Relaxed structures: Ag3Ti on amorphous ZrO2

The learned potential PET-MAD made the oxide and the electrode by melting and quenching. DFT then relaxed the atoms toward forces of 0.1 eV/Å.

A periodic stack of oxide and electrode (Ag53O84Ti17Zr42), relaxed in r2SCAN:
196
Lattice="10.5 0 0 0 10.5 0 0 0 26.2567" pbc="T T T"
Zr 2.267 8.204 0.119
Zr 9.87 0.358 0.248
Zr 2.277 2.824 0.187
O 0.717 9.385 0.396
Zr 7.735 3.061 0.593
Zr 9.981 5.835 0.643
O 3.417 4.415 0.774
O 3.512 9.591 0.911
O 6.09 9.96 1.013
O 3.765 1.695 1.103
O 0.956 4.158 1.195
O 1.187 6.768 1.157
O 1.047 1.505 1.268
O 3.773 6.931 1.3
O 6.494 7.372 1.282
O 8.878 4.446 1.703
O 6.107 4.66 1.733
O 8.77 9.664 1.683
O 8.928 1.688 1.814
O 6.425 2.119 1.852
O 9.206 6.989 2.15
Zr 4.936 8.495 2.157
Zr 2.424 5.455 2.279
Zr 2.691 0.655 2.475
Zr 7.303 0.38 2.6
Zr 10.429 2.945 2.721
Zr 7.417 6.153 2.736
Zr 5.715 3.341 3.378
Zr 9.565 8.673 3.353
O 3.483 9.513 3.412
O 3.795 4.356 3.483
O 1.698 2.127 3.638
O 0.775 4.726 3.633
O 5.556 6.884 3.65
O 6.008 9.549 3.638
O 4.158 1.63 3.726
O 0.832 9.955 3.659
O 2.716 6.768 3.947
O 7.388 4.552 4.069
O 8.014 7.512 4.249
O 6.708 1.656 4.274
O 8.505 10.169 4.254
O 9.654 2.172 4.441
O 0.347 7.561 4.535
Zr 2.146 8.595 4.808
Zr 4.328 6.023 5.144
Zr 4.612 0.147 5.174
Zr 3.181 3.017 5.215
Zr 0.652 1.031 5.264
O 5.26 4.115 5.406
Zr 0.768 5.761 5.393
Zr 6.513 8.252 5.404
O 4.386 8.384 5.562
O 2.511 10.487 5.605
Zr 7.922 1.067 5.795
O 2.661 4.933 5.879
Zr 7.324 4.717 6.142
O 1.486 2.556 6.186
O 6.1 6.421 6.248
O 6.404 10.198 6.182
O 4.312 1.764 6.306
O 9.378 5.547 6.284
O 9.76 0.358 6.599
O 7.671 2.856 6.627
Ag 1.249 7.934 7.67
Ti 9.56 6.366 8.014
Ag 2.653 10.418 8.143
Ag 2.112 5.329 8.225
Ti 9.874 10.051 8.324
Ag 1.517 2.489 8.476
Ag 4.442 2.304 8.579
Ag 9.064 2.735 8.574
Ag 7.754 8.341 8.559
Ag 3.768 7.753 8.821
Ag 4.757 5.174 9.168
Ag 7.544 5.054 9.38
Ag 5.238 10.004 9.493
Ag 7.63 0.87 9.824
Ag 0.071 4.401 10.07
Ti 1.326 9.346 10.143
Ti 0.177 1.332 10.487
Ti 2.808 3.779 10.644
Ti 1.835 6.363 10.684
Ag 9.365 6.825 10.727
Ag 6.278 7.357 10.681
Ag 3.218 1.052 10.808
Ag 5.607 3.102 10.916
Ag 9.242 9.479 11.114
Ag 8.391 3.348 11.468
Ag 3.637 8.519 11.531
Ag 4.364 5.658 11.941
Ag 6.626 9.972 11.972
Ag 0.866 3.049 12.596
Ag 0.793 7.992 12.61
Ti 1.313 0.266 12.663
Ag 9.059 1.159 12.864
Ag 6.876 5.112 13.094
Ag 9.799 5.363 13.092
Ag 4.21 0.087 13.308
Ag 6.402 1.996 13.296
Ti 3.657 2.819 13.388
Ag 5.721 7.811 13.444
Ag 8.434 7.864 13.384
Ag 2.078 5.409 13.502
Ag 3.08 8.081 14.298
Ag 9.913 9.889 14.636
Ag 8.581 3.315 14.739
Ag 4.525 5.684 14.767
Ag 6.935 10.15 14.824
Ag 0.561 2.014 15.127
Ag 0.187 7.309 15.187
Ag 2.145 10.402 15.335
Ag 5.899 3.515 15.551
Ag 8.051 6.053 15.618
Ti 2.99 3.4 15.825
Ag 0.327 4.644 15.772
Ti 4.566 1.069 15.868
Ag 5.817 7.895 16.249
Ag 2.516 6.514 16.581
Ti 8.536 8.652 16.666
Ag 7.513 1.516 16.889
Ag 10.07 0.547 17.215
Ag 3.726 9.255 17.237
Ag 4.932 5.466 17.544
Ag 0.956 8.746 17.472
Ti 2.282 1.516 17.721
Ag 7.615 4.265 17.692
Ti 10.02 6.317 17.924
Ti 10.212 3.073 18.045
Ag 4.906 2.697 18.056
Ti 1.947 4.35 18.142
Ti 7.338 7.137 18.396
Ti 6.22 10.061 18.566
Ag 8.984 9.452 19.077
O 2.323 0.863 19.539
O 10.346 6.589 19.768
O 2.852 7.563 19.837
O 6.643 0.988 19.9
O 10.267 2.653 19.989
O 1.878 4.58 20.082
Zr 3.003 9.488 20.149
O 4.705 4.924 20.21
O 5.111 9.632 20.215
O 7.118 6.679 20.303
O 8.284 4.009 20.529
Zr 8.266 1.969 20.599
Zr 1.849 2.514 20.581
Zr 10.153 4.788 20.702
Zr 6.489 4.861 20.978
Zr 3.248 6.015 20.989
Zr 6.566 8.443 21.214
O 1.22 9.506 21.236
Zr 10.425 7.926 21.348
O 3.752 2.365 21.429
O 8.653 8.916 21.366
Zr 5.269 0.897 21.594
O 6.528 2.722 21.77
O 4.764 7.377 22.007
O 9.419 6.201 22.229
O 1.582 6.77 22.151
O 3.558 10.09 22.172
O 9.074 1.26 22.336
O 0.516 3.977 22.352
O 6.696 10.184 22.421
O 1.542 1.664 22.595
O 3.131 4.728 22.71
O 6.568 5.219 22.931
Zr 1.561 10.181 23.186
O 10.419 8.802 23.283
Zr 8.676 9.875 23.307
Zr 3.308 2.765 23.411
O 5.067 1.624 23.584
O 8.522 3.671 23.577
Zr 1.507 5.514 23.719
O 7.577 7.951 23.658
Zr 10.197 2.567 23.764
Zr 6.495 3.246 23.874
Zr 8.328 5.948 23.944
Zr 4.282 8.001 23.862
O 0.045 0.566 24.43
O 2.624 9.07 24.493
O 1.618 3.501 24.619
O 4.657 3.909 24.761
O 5.343 9.478 24.807
O 10.287 5.487 24.856
O 2.822 6.646 24.85
O 3.017 1.38 25.006
O 5.505 6.962 25.112
O 8.299 9.982 25.319
O 6.609 1.898 25.514
O 7.074 4.588 25.523
Zr 4.893 0.721 25.744
O 9.434 2.421 25.735
O 8.493 6.902 25.822
Zr 7.053 8.404 25.794
Zr 5.097 5.327 26.251

A periodic stack of oxide and electrode (Ag53O84Ti17Zr42), relaxed in r2SCAN:
196
Lattice="10.5 0 0 0 10.5 0 0 0 26.7144" pbc="T T T"
Zr 6.535 8.284 0.074
Zr 7.877 1.632 0.332
Zr 3.914 10.323 0.403
Zr 3.707 3.13 0.591
O 0.008 5.165 0.656
O 6.974 10.29 0.76
O 7.244 3.586 0.882
O 5.68 6.493 1.007
Zr 9.667 6.899 1.1
O 2.091 10.196 1.243
O 1.807 2.713 1.284
O 4.789 8.757 1.275
O 9.688 2.468 1.409
O 10.218 9.238 1.577
O 4.54 1.476 1.735
O 2.237 7.425 1.651
O 7.855 8.045 1.742
O 4.08 4.624 1.9
Zr 4.052 7.079 2.298
O 8.421 5.551 2.421
Zr 8.278 9.845 2.408
O 7.66 1.475 2.507
Zr 8.227 3.56 2.778
Zr 1.365 8.749 2.913
Zr 0.938 2.103 3.006
O 10.281 7.274 3.134
Zr 5.622 1.203 3.547
O 1.035 0.191 3.643
O 3.447 8.662 3.634
O 6.51 9.893 3.609
O 6.135 3.29 3.731
O 10.136 3.496 3.696
O 2.649 2.847 3.847
Zr 4.063 4.37 3.905
O 2.685 5.883 3.971
O 5.225 6.192 4.028
Zr 8.82 6.425 4.24
O 9.043 9.907 4.32
O 4.042 0.731 4.834
O 8.179 4.434 4.799
O 7.538 7.616 5.231
O 1.314 8.507 5.152
O 6.722 1.31 5.441
O 0.596 1.908 5.394
Zr 3.463 9.346 5.535
O 10.263 5.884 5.561
Zr 7.303 9.842 5.571
O 4.495 3.372 5.709
Zr 1.815 6.301 5.712
Zr 0.169 10.302 5.682
Zr 10.185 3.763 5.79
Zr 5.639 6.892 5.847
Zr 2.773 2.228 5.92
Zr 6.695 3.426 5.907
O 1.78 4.252 5.983
O 5.47 9.014 6.073
O 3.602 7.246 6.172
O 2.128 0.208 6.525
O 6.253 5.221 6.672
O 8.921 9.992 6.845
O 8.605 2.988 6.877
Ti 1.546 0.416 8.412
Ag 0.769 8.137 8.435
Ag 10.269 5.427 8.538
Ti 9.35 2.505 8.623
Ti 9.445 10.313 8.641
Ag 4.131 1.183 8.722
Ag 6.815 1.176 8.812
Ag 1.519 3.119 8.757
Ag 2.471 6.038 8.99
Ag 3.633 8.796 8.954
Ag 4.163 3.819 9.454
Ag 5.224 6.414 9.575
Ag 6.475 9.06 9.845
Ag 6.948 3.942 9.918
Ag 8.046 6.623 10.152
Ti 0.18 1.478 10.809
Ti 9.633 4.067 10.886
Ag 0.228 6.828 10.943
Ag 1.42 9.465 10.866
Ti 8.241 1.589 11.096
Ag 9.09 9.238 11.11
Ag 2.812 1.731 11.159
Ag 5.502 1.836 11.253
Ag 1.943 4.373 11.359
Ag 4.16 9.741 11.509
Ag 3.043 7.043 11.632
Ag 4.723 4.429 12.24
Ag 5.844 7.178 12.213
Ag 7.61 4.803 12.577
Ag 6.701 9.94 12.65
Ag 8.573 7.355 13.098
Ag 1.678 0.397 13.334
Ti 9.878 2.944 13.446
Ti 0.361 5.394 13.398
Ag 0.687 8.306 13.419
Ag 9.307 0.151 13.544
Ag 6.968 2.31 13.526
Ag 4.455 0.954 13.848
Ag 2.316 3.111 13.917
Ag 3.54 8.694 14.069
Ag 3.079 5.855 14.157
Ag 6.098 7.956 14.846
Ag 5.804 5.041 14.858
Ti 8.72 5.201 15.091
Ag 7.085 -0.001 15.367
Ag 0.43 1.282 15.586
Ag 8.813 8.242 15.73
Ag 8.443 2.472 15.806
Ag 0.778 6.831 15.769
Ti 0.535 4.087 16
Ag 5.583 2.373 16.062
Ag 1.881 9.341 16.202
Ag 3.052 1.471 16.377
Ag 3.504 4.239 16.385
Ti 3.818 7.202 16.683
Ti 4.707 9.71 16.815
Ag 9.138 0.137 17.349
Ag 7.104 4.306 17.373
Ag 6.553 6.998 17.406
Ag 9.412 5.797 17.729
Ti 2.028 5.98 18.05
Ag 10.489 8.41 18.012
Ag 6.618 0.707 18.11
Ag 9.775 2.926 18.17
Ag 1.241 0.64 18.344
Ti 2.084 3.405 18.642
Ti 4.377 2.104 18.908
Ti 4.57 5.047 18.863
Ti 2.719 8.557 18.877
Ag 5.402 8.812 19.247
O 5.641 3.487 19.629
O 1.911 6.921 19.8
O 9.613 6.43 19.975
O 7.898 8.667 20.178
O 8.341 2 20.382
Zr 0.618 5.267 20.503
O 1.546 3.239 20.602
O 4.296 5.645 20.627
O 3.908 1.84 20.766
O 2.424 9.126 20.908
Zr 7.949 10.487 20.864
Zr 10.343 2.175 21.082
Zr 7.122 3.556 21.098
O 10.145 0.134 21.197
Zr 8.375 7.149 21.338
Zr 3.56 3.821 21.389
O 7.101 5.525 21.416
O 9.503 4.1 21.559
Zr 3.2 7.187 21.582
O 6.054 10.389 21.562
Zr 3.992 10.485 21.559
O 2.018 5.381 22.04
O 5.431 3.822 22.439
O 9.818 8.069 22.442
Zr 0.884 9.382 22.384
O 2.216 0.436 22.765
O 6.84 7.86 22.771
O 7.597 2.701 22.943
O 4.378 8.808 22.851
O 8.098 10.471 22.951
O 10.293 2.196 23.134
O 1.992 7.804 23.239
Zr 6.145 6.011 23.338
O 4.102 6.183 23.259
O 4.786 1.014 23.446
O 3.002 3.265 23.361
O 8.658 6.116 23.451
Zr 6.252 9.745 23.649
Zr 9.078 4.116 23.699
Zr 5.805 2.665 24.196
Zr 2.272 5.096 24.256
O 10.425 9.734 24.269
Zr 9.21 0.961 24.357
Zr 2.585 1.567 24.414
O 7.06 4.543 24.533
Zr 9.185 7.809 24.51
O 0.322 4.712 24.57
Zr 3.646 7.973 24.689
O 7.04 1.31 25.115
O 7.682 8.954 25.078
O 5.708 6.881 25.163
O 0.95 1.35 25.542
O 9.106 2.868 25.465
O 5.126 9.381 25.473
O 2.579 9.596 25.514
O 2.823 6.429 25.575
O 2.346 3.639 25.765
O 5.074 3.85 25.841
O 3.963 1.513 25.904
O 10.455 7.877 26.082
O 8.128 6.606 26.305
O 9.307 0.354 26.379
Zr 0.652 9.859 26.449
Zr 6.554 5.184 26.533
Zr 0.37 3.428 26.558

A periodic stack of oxide and electrode (Ag53O84Ti17Zr42), relaxed in r2SCAN:
196
Lattice="10.5 0 0 0 10.5 0 0 0 26.2241" pbc="T T T"
Zr 8.544 9.242 0.111
O 9.416 4.207 0.248
O 4.894 10.159 0.22
Zr 8.119 2.504 0.331
O 4.146 3.108 0.259
Zr 1.69 5.599 0.271
Zr 4.204 8.274 0.322
O 0.871 0.687 0.48
Zr 2.2 2.273 0.709
O 8.709 0.599 0.905
O 6.216 1.673 0.959
O 5.042 6.427 0.99
O 6.83 8.551 1.01
O 7.006 4.259 1.152
O 2.586 7.239 1.317
O 8.139 6.51 1.442
O 1.943 4.119 1.632
O 0.218 6.188 1.611
O 3.567 1.142 1.93
Zr 5.294 3.55 1.87
O 9.461 8.928 2.062
Zr 9.173 4.881 2.203
Zr 5.434 0.173 2.259
Zr 10.165 0.522 2.302
O 8.983 2.598 2.381
O 4.433 8.794 2.365
O 1.203 1.915 2.78
Zr 0.634 7.683 2.926
Zr 7.635 7.899 2.911
O 1.268 9.684 2.925
Zr 4.069 6.816 3
O 4.083 4.704 3.059
O 5.662 2.201 3.318
O 7.026 9.881 3.389
O 6.1 6.583 3.48
Zr 2.576 0.649 3.656
O 2.117 6.345 3.676
O 9.332 6.863 3.723
Zr 1.997 4.082 3.792
O 10.435 4.214 3.795
O 7.778 4.414 3.986
O 9.471 0.656 4.259
O 4.488 0.178 4.38
O 3.107 2.499 4.538
Zr 8.935 2.724 4.459
O 3.953 7.664 5.013
O 0.716 7.831 5.119
O 7.517 7.888 5.102
Zr 6.726 5.626 5.172
Zr 5.057 2.294 5.278
O 7.201 1.686 5.428
Zr 7.437 10.142 5.37
O 1.998 0.02 5.561
O 5.465 4.205 5.724
O 2.251 4.815 5.671
Zr 2.325 6.786 5.832
O 10.321 2.412 5.91
Zr 9.373 7.467 5.857
Zr 0.193 0.514 6.198
O 9.228 9.508 6.187
Zr 3.994 9.668 6.251
O 8.403 5.667 6.411
O 5.988 9.533 6.563
O 4.372 1.185 6.936
O 2.648 8.389 7.195
Ag 1.076 3.862 7.328
Ag 5.597 4.842 8.074
Ag 6.408 7.659 8.153
Ti 8.398 5.551 8.305
Ag 7.679 2.785 8.596
Ag 0.658 6.28 8.553
Ti 3.83 0.957 8.748
Ti 1.992 9.328 8.668
Ag 6.575 0.113 8.834
Ag 9.35 0.548 8.845
Ag 9.241 8.251 8.795
Ag 1.308 1.547 8.903
Ag 3.483 6.373 8.97
Ag 3.004 3.749 9.316
Ag 10.084 3.75 9.565
Ag 4.457 8.66 10.01
Ag 5.573 3.049 10.27
Ti 6.334 6.03 10.348
Ag 7.282 8.654 10.779
Ag 1.556 7.627 10.884
Ag 9.386 6.421 10.971
Ag 7.874 1.228 11.082
Ag 10.122 9.668 11.192
Ti 2.385 10.34 11.218
Ag 5.155 0.396 11.292
Ag 0.295 1.871 11.484
Ag 1.239 4.746 11.511
Ag 8.161 3.988 11.566
Ag 3.206 2.493 11.789
Ag 3.761 6.228 11.81
Ag 5.594 4.429 12.638
Ag 5.452 8.454 12.907
Ag 7.574 6.524 13.116
Ag 8.029 9.804 13.244
Ag 2.616 8.431 13.338
Ag 6.023 1.767 13.411
Ag 10.272 7.874 13.481
Ti 8.909 1.791 13.569
Ti 0.675 0.145 13.767
Ag 3.489 0.567 13.927
Ag 1.22 2.858 13.871
Ag 9.792 4.898 13.854
Ag 1.983 5.746 13.987
Ag 3.816 3.375 14.596
Ag 5.002 6.138 14.733
Ag 7.354 3.847 14.766
Ag 7.341 8.276 15.373
Ag 4.403 8.845 15.488
Ti 7.164 1.078 15.829
Ti 9.61 2.264 15.786
Ti 9.569 9.905 15.77
Ag 1.619 8.939 15.914
Ti 10.262 6.828 16.051
Ag 1.665 1.216 16.321
Ag 1.056 4.281 16.306
Ag 7.649 5.902 16.537
Ag 2.724 6.489 16.536
Ag 4.435 1.159 16.623
Ag 5.332 4.015 16.789
Ag 5.248 6.84 17.474
Ag 6.125 9.542 17.485
Ti 7.918 3.314 17.649
Ti 8.65 0.731 18.029
Ag 2.976 3.116 17.952
Ti 8.721 8.344 18.099
Ag 9.782 5.314 18.177
Ag 3.365 9.076 18.239
Ti 0.144 2.548 18.396
Ti 0.5 10.121 18.445
Ti 1.027 7.503 18.488
Zr 5.87 1.392 19.255
O 7.034 3.221 19.297
O 7.707 0.63 19.702
O 5.403 6.497 19.783
O 7.834 8.186 19.884
O 2.879 4.727 20.002
O 0.45 2.955 20.227
O 1.196 6.981 20.284
O 4.716 2.613 20.389
Zr 4.795 4.725 20.503
Zr 5.53 8.363 20.463
O 0.579 10.287 20.483
O 9.477 5.081 20.633
O 5.263 10.463 20.647
Zr 8.466 3.218 20.825
Zr 8.994 9.896 20.813
Zr 1.152 4.952 20.943
Zr 1.991 8.832 21.114
O 6.958 4.81 21.404
Zr 8.217 6.554 21.39
O 9.343 1.439 21.648
O 2.72 0.151 21.794
Zr 1.044 1.532 21.792
O 3.875 8.085 21.755
O 9.503 8.156 21.938
Zr 4.431 1.315 22.08
O 6.648 2.121 22.118
O 2.753 2.615 22.092
O 6.557 7.677 22.155
O 7.709 10.067 22.427
O 4.584 4.974 22.502
O 2.152 5.682 22.581
O 0.699 3.645 22.818
O 8.484 3.476 22.98
O 1.466 8.186 23.036
O 9.128 5.915 23.136
Zr 6.322 3.941 23.277
O 0.507 0.531 23.44
Zr 8.146 1.359 23.439
Zr 3.275 7.206 23.582
O 5.164 0.111 23.66
Zr 2.761 3.986 23.663
O 4.556 2.785 23.759
Zr 10.078 7.549 23.845
Zr 6.534 9.016 23.759
Zr 9.907 4.177 24.347
O 6.905 5.133 24.707
O 6.82 2.42 24.809
O 5.214 7.678 24.759
O 9.375 2.209 24.943
O 8.003 7.79 24.854
O 7.58 10.386 24.927
O 3.181 5.726 24.977
O 0.367 6.047 24.974
Zr 1.457 10.252 24.972
O 2.789 8.648 25.103
O 2.898 1.19 25.207
O 1.525 3.666 25.335
Zr 5.024 1.429 25.404
O 10.35 8.938 25.368
Zr 6.768 6.379 26.186

A periodic stack of oxide and electrode (Ag53O84Ti17Zr42), relaxed in r2SCAN:
196
Lattice="10.5 0 0 0 10.5 0 0 0 27.0609" pbc="T T T"
O 4.345 2.633 0.009
Zr 8.728 9.038 0.238
Zr 6.826 5.774 0.304
Zr 3.488 7.496 0.395
O 4.702 9.158 0.549
O 2.431 0.551 0.609
Zr 9.734 4.111 0.575
O 8.347 2.398 0.712
O 1.006 2.8 0.872
O 1.74 8.328 1.023
O 10.324 0.036 1.121
Zr 6.236 2.438 1.08
O 0.69 5.334 1.054
O 7.248 7.788 1.067
O 5.005 6.397 1.179
O 9.729 7.918 1.609
O 5.114 0.918 1.75
O 6.162 4.362 1.795
O 8.383 5.411 1.808
O 7.789 10.197 1.799
O 3.115 4.081 1.92
Zr 5.871 9.58 2.233
Zr 1.703 10.003 2.21
Zr 0.891 6.789 2.351
Zr 9.175 1.25 2.485
O 3.035 6.956 2.613
O 9.684 3.309 2.707
Zr 4.422 5.292 2.829
Zr 8.197 7.32 2.958
O 7.242 2.127 3.066
Zr 1.503 3.171 3.05
O 3.523 9.744 3.23
O 0.76 1.081 3.271
Zr 7.681 4.128 3.38
O 6.12 7.993 3.501
O 1.511 5.062 3.805
O 9.982 6.609 3.784
O 1.141 8.619 3.797
O 3.124 2.343 4.009
O 5.511 4.047 4.069
O 6.027 0.041 4.214
O 7.522 5.889 4.365
O 9.034 0.888 4.484
Zr 3.146 7.812 4.608
O 8.465 8.552 4.573
Zr 3.935 0.688 4.771
O 4.106 6.025 4.782
O 0.639 3.039 5.11
Zr 7.189 1.523 5.259
O 7.886 3.499 5.347
Zr 10.3 7.925 5.368
Zr 0.394 1.068 5.52
Zr 6.464 8.716 5.453
O 2.214 0.295 5.695
O 4.428 8.943 5.678
Zr 4.546 4.007 5.832
Zr 1.024 4.945 5.797
O 1.674 7.058 5.804
O 5.19 1.975 5.879
O 9.755 6.107 6.308
Zr 7.719 5.431 6.392
O 10.131 9.712 6.482
O 7.294 10.337 6.535
O 2.704 4.351 6.606
O 7.01 7.272 6.708
O 5.908 4.732 6.998
Ti 8.785 10.207 7.651
Ag 9.569 2.273 7.952
Ag 1.897 2.704 8.552
Ag 10.016 4.953 8.656
Ag 3.26 0.287 8.959
Ag 7.344 3.621 8.959
Ag 2.33 5.543 8.972
Ag 7.361 8.094 9.022
Ag 1.958 8.35 9.017
Ag 4.625 8.208 9.135
Ag 4.682 2.633 9.335
Ag 5.094 5.526 9.344
Ag 0.335 0.341 9.645
Ag 9.95 7.689 9.592
Ag 6.166 0.062 9.668
Ag 0.119 3.128 10.606
Ag 8.126 5.733 10.576
Ag 8.172 1.703 10.718
Ti 8.701 9.589 11.17
Ag 3.234 4.025 11.3
Ag 0.725 5.781 11.329
Ti 2.37 1.349 11.443
Ti 3.196 6.918 11.4
Ag 6.06 7.418 11.521
Ag 4.023 9.576 11.503
Ag 5.94 4.484 11.743
Ti 0.97 8.872 11.657
Ag 5.385 1.733 11.854
Ti 10.456 1.071 12.591
Ag 8.611 3.767 12.625
Ti 9.316 7.144 12.663
Ag 1.128 3.605 13.143
Ti 7.825 0.95 13.388
Ag 7.256 8.765 13.604
Ti 9.989 9.395 13.735
Ti 2.254 10.087 13.687
Ag 4.299 7.729 13.841
Ag 3.746 5.038 13.877
Ag 7.07 5.985 13.91
Ti 1.349 7.219 13.918
Ag 5.041 10.402 13.899
Ti 3.391 2.14 13.96
Ag 6.176 3.29 14.221
Ag 9.908 5.235 14.678
Ag 8.89 2.681 15.245
Ti 0.869 1.408 15.3
Ti 8.887 7.637 15.645
Ag 1.803 4.098 15.769
Ag 8.666 10.421 15.932
Ag 6.175 1.13 15.981
Ag 0.869 9.164 16.04
Ag 5.265 6.036 16.102
Ag 6.018 8.754 16.091
Ti 3.297 0.55 16.258
Ti 4.354 3.252 16.274
Ag 7.857 4.99 16.546
Ag 3.294 8.014 16.529
Ag 0.698 6.516 16.947
Ag 10.255 3.907 17.666
Ag 3.167 5.346 17.849
Ag 10.169 1.091 17.945
Ag 7.767 2.485 17.904
Ag 2.283 2.418 18.059
Ag 7.2 7.255 18.14
Ag 9.632 8.67 18.204
Ag 5.819 4.487 18.407
Ti 4.62 9.584 18.441
Ag 1.871 10.055 18.445
Ag 5.135 1.738 18.483
Ag 7.265 10.172 18.46
O 4.187 9.312 20.244
O 0.441 4.58 20.268
O 10.484 9.69 20.445
O 7.77 5.366 20.486
O 1.955 7.105 20.622
O 2.829 2.71 20.736
Zr 3.436 0.861 20.829
Zr 2.386 4.616 20.801
O 4.182 5.636 20.849
O 5.871 7.579 20.926
O 8.621 2.672 21.337
O 7.801 0.209 21.392
Zr 9.353 4.624 21.384
Zr 6.164 9.534 21.406
Zr 3.755 7.53 21.473
Zr 0.519 8.12 21.646
Zr 9.789 0.696 21.67
Zr 6.247 5.728 21.666
O 5.253 0.928 21.789
O 2.322 10.324 22.104
Zr 6.921 2.09 22.298
O 5.82 3.848 22.274
O 9.83 6.659 22.309
O 0.509 2.004 22.623
O 2.095 4.657 22.797
O 4.559 8.944 22.833
O 10.147 9.568 22.95
O 2.108 7.748 23.104
O 7.072 8.739 23.165
O 4.657 6.401 23.312
O 9.521 4.228 23.419
O 7.345 5.751 23.47
O 8.349 1.079 23.678
Zr 0.81 3.414 23.94
Zr 2.746 9.579 23.952
O 6.58 2.668 24.222
Zr 8.587 9.559 24.25
Zr 5.798 4.572 24.469
Zr 2.777 6.068 24.461
Zr 9.355 6.088 24.455
Zr 5.601 8.261 24.619
O 0.794 5.489 24.843
O 3.861 4.372 24.94
O 4.424 10.24 24.981
O 1.437 10.365 25.192
O 3.49 7.905 25.318
O 9.434 7.999 25.325
O 1.927 2.554 25.48
Zr 7.947 2.023 25.572
O 5.933 6.457 25.656
O 7.101 9.074 25.721
O 9.917 2.835 25.759
O 9.151 0.229 25.974
O 6.66 3.922 26.338
O 8.759 5.427 26.287
Zr 0.647 1.119 26.491
O 6.394 1.133 26.533
O 2.781 5.822 26.592
Zr 4.322 0.57 26.795
Zr 2.76 3.795 26.918
